Relaxed surfaces of Bi2W2O9 (Pbcn)

Miller indices refer to the conventional cell with roughly a = 23.7 Å, b = 5.4 Å, c = 5.4 Å. A slab's termination, or an adsorbate's site, needn't be the most stable one. Unless it was free, the lattice is the bulk crystal's, which may come from another functional.

A (100) slab with H added as an adsorbate (8 Bi, 1 H, 36 O and 8 W atoms, net moment 0.8 μB), relaxed in r2SCAN with the first 45 atoms held:
53
Lattice="5.4363 0 0 0 5.4587 0 0 0 38.5746" pbc="T T F"
O 1.307 3.926 5.987
O 5.182 5.323 7.584
W 1.195 3.724 7.674
O 5.193 2.515 7.776
O 2.527 5.344 7.888
O 2.57 2.513 7.96
W 3.932 1.021 8.089
O 0.949 4.14 9.669
O 4.124 0.952 9.843
Bi 1.308 0.619 10.728
Bi 4.255 3.58 10.845
O 2.697 5.011 12.04
O 0.039 2.273 12.091
O 2.806 2.298 12.109
O 5.384 5.019 12.068
Bi 3.993 0.84 13.313
Bi 1.502 3.417 13.399
O 1.738 1.303 14.429
O 3.713 3.896 14.422
O 5.288 5.422 15.911
O 0.184 2.702 15.979
W 1.338 0.913 16.224
W 4.103 3.637 16.207
O 2.506 5.056 16.427
O 2.965 2.322 16.515
O 1.044 1.31 18.039
O 4.393 4.149 18.036
O 2.93 0.403 19.648
O 2.472 3.137 19.559
W 1.333 1.822 19.867
W 4.098 4.546 19.851
O 5.252 2.757 20.096
O 0.148 0.037 20.163
O 3.698 4.155 21.645
O 1.723 1.563 21.653
Bi 3.935 2.042 22.675
Bi 1.443 4.618 22.762
O 0.052 0.44 24.007
O 2.74 0.448 24.035
O 2.63 3.161 23.966
O 5.398 3.186 23.984
Bi 1.181 1.879 25.229
Bi 4.128 4.84 25.346
O 1.312 4.507 26.231
O 4.487 1.318 26.405
W 1.443 4.394 27.994
O 2.839 0.229 28.168
O 0.139 2.993 28.174
O 2.837 2.986 28.218
W 4.174 1.654 28.287
O 0.205 0.171 28.54
O 4.211 1.588 30.183
H 4.75 0.94 30.643

A (100) slab with H added as an adsorbate (8 Bi, 1 H, 36 O and 8 W atoms, net moment 0.1 μB), relaxed in r2SCAN with the first 45 atoms held:
53
Lattice="5.4363 0 0 0 5.4587 0 0 0 38.5746" pbc="T T F"
O 1.307 3.926 5.987
O 5.182 5.323 7.584
W 1.195 3.724 7.674
O 5.193 2.515 7.776
O 2.527 5.344 7.888
O 2.57 2.513 7.96
W 3.932 1.021 8.089
O 0.949 4.14 9.669
O 4.124 0.952 9.843
Bi 1.308 0.619 10.728
Bi 4.255 3.58 10.845
O 2.697 5.011 12.04
O 0.039 2.273 12.091
O 2.806 2.298 12.109
O 5.384 5.019 12.068
Bi 3.993 0.84 13.313
Bi 1.502 3.417 13.399
O 1.738 1.303 14.429
O 3.713 3.896 14.422
O 5.288 5.422 15.911
O 0.184 2.702 15.979
W 1.338 0.913 16.224
W 4.103 3.637 16.207
O 2.506 5.056 16.427
O 2.965 2.322 16.515
O 1.044 1.31 18.039
O 4.393 4.149 18.036
O 2.93 0.403 19.648
O 2.472 3.137 19.559
W 1.333 1.822 19.867
W 4.098 4.546 19.851
O 5.252 2.757 20.096
O 0.148 0.037 20.163
O 3.698 4.155 21.645
O 1.723 1.563 21.653
Bi 3.935 2.042 22.675
Bi 1.443 4.618 22.762
O 0.052 0.44 24.007
O 2.74 0.448 24.035
O 2.63 3.161 23.966
O 5.398 3.186 23.984
Bi 1.181 1.879 25.229
Bi 4.128 4.84 25.346
O 1.312 4.507 26.231
O 4.487 1.318 26.405
W 1.539 4.339 27.955
O 2.938 3.124 28.06
O 2.723 0.315 28.233
O 0.279 2.932 28.277
W 4.167 1.723 28.408
O 0.079 0.002 28.756
H 4.948 4.91 29.314
O 4.078 1.699 30.113

A (100) slab with H added as an adsorbate (8 Bi, 1 H, 36 O and 8 W atoms, net moment 1 μB), relaxed in HSE06+D4 with the first 45 atoms held:
53
Lattice="5.4363 0 0 0 5.4587 0 0 0 38.5746" pbc="T T F"
O 1.307 3.926 5.987
O 5.182 5.323 7.584
W 1.195 3.724 7.674
O 5.193 2.515 7.776
O 2.527 5.344 7.888
O 2.57 2.513 7.96
W 3.932 1.021 8.089
O 0.949 4.14 9.669
O 4.124 0.952 9.843
Bi 1.308 0.619 10.728
Bi 4.255 3.58 10.845
O 2.697 5.011 12.04
O 0.039 2.273 12.091
O 2.806 2.298 12.109
O 5.384 5.019 12.068
Bi 3.993 0.84 13.313
Bi 1.502 3.417 13.399
O 1.738 1.303 14.429
O 3.713 3.896 14.422
O 5.288 5.422 15.911
O 0.184 2.702 15.979
W 1.338 0.913 16.224
W 4.103 3.637 16.207
O 2.506 5.056 16.427
O 2.965 2.322 16.515
O 1.044 1.31 18.039
O 4.393 4.149 18.036
O 2.93 0.403 19.648
O 2.472 3.137 19.559
W 1.333 1.822 19.867
W 4.098 4.546 19.851
O 5.252 2.757 20.096
O 0.148 0.037 20.163
O 3.698 4.155 21.645
O 1.723 1.563 21.653
Bi 3.935 2.042 22.675
Bi 1.443 4.618 22.762
O 0.052 0.44 24.007
O 2.74 0.448 24.035
O 2.63 3.161 23.966
O 5.398 3.186 23.984
Bi 1.181 1.879 25.229
Bi 4.128 4.84 25.346
O 1.312 4.507 26.231
O 4.487 1.318 26.405
W 1.425 4.416 27.986
O 2.84 0.203 28.134
O 0.152 3.007 28.147
O 2.822 2.99 28.186
W 4.15 1.686 28.251
O 0.22 0.168 28.539
O 4.156 1.63 30.147
H 4.636 0.958 30.63

A (100) slab (8 Bi, 36 O and 8 W atoms), relaxed in HSE06+D4 with the first 45 atoms held:
52
Lattice="5.4363 0 0 0 5.4587 0 0 0 38.5746" pbc="T T F"
O 1.307 3.926 5.987
O 5.182 5.323 7.584
W 1.195 3.724 7.674
O 5.193 2.515 7.776
O 2.527 5.344 7.888
O 2.57 2.513 7.96
W 3.932 1.021 8.089
O 0.949 4.14 9.669
O 4.124 0.952 9.843
Bi 1.308 0.619 10.728
Bi 4.255 3.58 10.845
O 2.697 5.011 12.04
O 0.039 2.273 12.091
O 2.806 2.298 12.109
O 5.384 5.019 12.068
Bi 3.993 0.84 13.313
Bi 1.502 3.417 13.399
O 1.738 1.303 14.429
O 3.713 3.896 14.422
O 5.288 5.422 15.911
O 0.184 2.702 15.979
W 1.338 0.913 16.224
W 4.103 3.637 16.207
O 2.506 5.056 16.427
O 2.965 2.322 16.515
O 1.044 1.31 18.039
O 4.393 4.149 18.036
O 2.93 0.403 19.648
O 2.472 3.137 19.559
W 1.333 1.822 19.867
W 4.098 4.546 19.851
O 5.252 2.757 20.096
O 0.148 0.037 20.163
O 3.698 4.155 21.645
O 1.723 1.563 21.653
Bi 3.935 2.042 22.675
Bi 1.443 4.618 22.762
O 0.052 0.44 24.007
O 2.74 0.448 24.035
O 2.63 3.161 23.966
O 5.398 3.186 23.984
Bi 1.181 1.879 25.229
Bi 4.128 4.84 25.346
O 1.312 4.507 26.231
O 4.487 1.318 26.405
W 1.506 4.447 27.971
O 2.871 2.95 28.087
O 2.905 0.114 28.16
O 0.244 2.946 28.273
W 4.243 1.752 28.369
O 0.261 0.133 28.469
O 4.129 1.532 30.044

A (100) slab with H added as an adsorbate (8 Bi, 1 H, 36 O and 8 W atoms), relaxed in HSE06+D4 with the first 45 atoms held:
53
Lattice="5.4363 0 0 0 5.4587 0 0 0 38.5746" pbc="T T F"
O 1.307 3.926 5.987
O 5.182 5.323 7.584
W 1.195 3.724 7.674
O 5.193 2.515 7.776
O 2.527 5.344 7.888
O 2.57 2.513 7.96
W 3.932 1.021 8.089
O 0.949 4.14 9.669
O 4.124 0.952 9.843
Bi 1.308 0.619 10.728
Bi 4.255 3.58 10.845
O 2.697 5.011 12.04
O 0.039 2.273 12.091
O 2.806 2.298 12.109
O 5.384 5.019 12.068
Bi 3.993 0.84 13.313
Bi 1.502 3.417 13.399
O 1.738 1.303 14.429
O 3.713 3.896 14.422
O 5.288 5.422 15.911
O 0.184 2.702 15.979
W 1.338 0.913 16.224
W 4.103 3.637 16.207
O 2.506 5.056 16.427
O 2.965 2.322 16.515
O 1.044 1.31 18.039
O 4.393 4.149 18.036
O 2.93 0.403 19.648
O 2.472 3.137 19.559
W 1.333 1.822 19.867
W 4.098 4.546 19.851
O 5.252 2.757 20.096
O 0.148 0.037 20.163
O 3.698 4.155 21.645
O 1.723 1.563 21.653
Bi 3.935 2.042 22.675
Bi 1.443 4.618 22.762
O 0.052 0.44 24.007
O 2.74 0.448 24.035
O 2.63 3.161 23.966
O 5.398 3.186 23.984
Bi 1.181 1.879 25.229
Bi 4.128 4.84 25.346
O 1.312 4.507 26.231
O 4.487 1.318 26.405
W 1.463 4.392 27.966
O 2.853 2.986 28.146
O 2.844 0.218 28.158
O 0.157 2.997 28.184
W 4.199 1.653 28.26
O 0.219 0.174 28.503
O 4.204 1.567 30.136
H 4.724 0.913 30.604

A (100) slab with OH added as an adsorbate (8 Bi, 1 H, 37 O and 8 W atoms, net moment 1 μB), relaxed in r2SCAN with the first 45 atoms held:
54
Lattice="5.4363 0 0 0 5.4587 0 0 0 38.5746" pbc="T T F"
O 1.307 3.926 5.987
O 5.182 5.323 7.584
W 1.195 3.724 7.674
O 5.193 2.515 7.776
O 2.527 5.344 7.888
O 2.57 2.513 7.96
W 3.932 1.021 8.089
O 0.949 4.14 9.669
O 4.124 0.952 9.843
Bi 1.308 0.619 10.728
Bi 4.255 3.58 10.845
O 2.697 5.011 12.04
O 0.039 2.273 12.091
O 2.806 2.298 12.109
O 5.384 5.019 12.068
Bi 3.993 0.84 13.313
Bi 1.502 3.417 13.399
O 1.738 1.303 14.429
O 3.713 3.896 14.422
O 5.288 5.422 15.911
O 0.184 2.702 15.979
W 1.338 0.913 16.224
W 4.103 3.637 16.207
O 2.506 5.056 16.427
O 2.965 2.322 16.515
O 1.044 1.31 18.039
O 4.393 4.149 18.036
O 2.93 0.403 19.648
O 2.472 3.137 19.559
W 1.333 1.822 19.867
W 4.098 4.546 19.851
O 5.252 2.757 20.096
O 0.148 0.037 20.163
O 3.698 4.155 21.645
O 1.723 1.563 21.653
Bi 3.935 2.042 22.675
Bi 1.443 4.618 22.762
O 0.052 0.44 24.007
O 2.74 0.448 24.035
O 2.63 3.161 23.966
O 5.398 3.186 23.984
Bi 1.181 1.879 25.229
Bi 4.128 4.84 25.346
O 1.312 4.507 26.231
O 4.487 1.318 26.405
O 3.047 3.228 27.71
O 2.743 0.491 28.053
O 0.286 2.937 28.098
W 1.451 4.648 28.12
W 4.17 1.952 28.31
O 0.061 0.217 28.509
O 1.841 4.069 29.865
O 3.851 2.007 30.006
H 2.432 3.348 30.152

A (100) slab with OH added as an adsorbate (8 Bi, 1 H, 37 O and 8 W atoms, net moment 1 μB), relaxed in HSE06+D4 with the first 45 atoms held:
54
Lattice="5.4363 0 0 0 5.4587 0 0 0 38.5746" pbc="T T F"
O 1.307 3.926 5.987
O 5.182 5.323 7.584
W 1.195 3.724 7.674
O 5.193 2.515 7.776
O 2.527 5.344 7.888
O 2.57 2.513 7.96
W 3.932 1.021 8.089
O 0.949 4.14 9.669
O 4.124 0.952 9.843
Bi 1.308 0.619 10.728
Bi 4.255 3.58 10.845
O 2.697 5.011 12.04
O 0.039 2.273 12.091
O 2.806 2.298 12.109
O 5.384 5.019 12.068
Bi 3.993 0.84 13.313
Bi 1.502 3.417 13.399
O 1.738 1.303 14.429
O 3.713 3.896 14.422
O 5.288 5.422 15.911
O 0.184 2.702 15.979
W 1.338 0.913 16.224
W 4.103 3.637 16.207
O 2.506 5.056 16.427
O 2.965 2.322 16.515
O 1.044 1.31 18.039
O 4.393 4.149 18.036
O 2.93 0.403 19.648
O 2.472 3.137 19.559
W 1.333 1.822 19.867
W 4.098 4.546 19.851
O 5.252 2.757 20.096
O 0.148 0.037 20.163
O 3.698 4.155 21.645
O 1.723 1.563 21.653
Bi 3.935 2.042 22.675
Bi 1.443 4.618 22.762
O 0.052 0.44 24.007
O 2.74 0.448 24.035
O 2.63 3.161 23.966
O 5.398 3.186 23.984
Bi 1.181 1.879 25.229
Bi 4.128 4.84 25.346
O 1.312 4.507 26.231
O 4.487 1.318 26.405
O 3.029 3.212 27.691
O 2.73 0.518 28.075
W 4.196 1.95 28.107
W 1.464 4.687 28.083
O 0.218 2.957 28.176
O 0.072 0.232 28.452
O 1.841 4.082 29.817
O 3.773 1.742 29.962
H 2.283 3.274 30.104
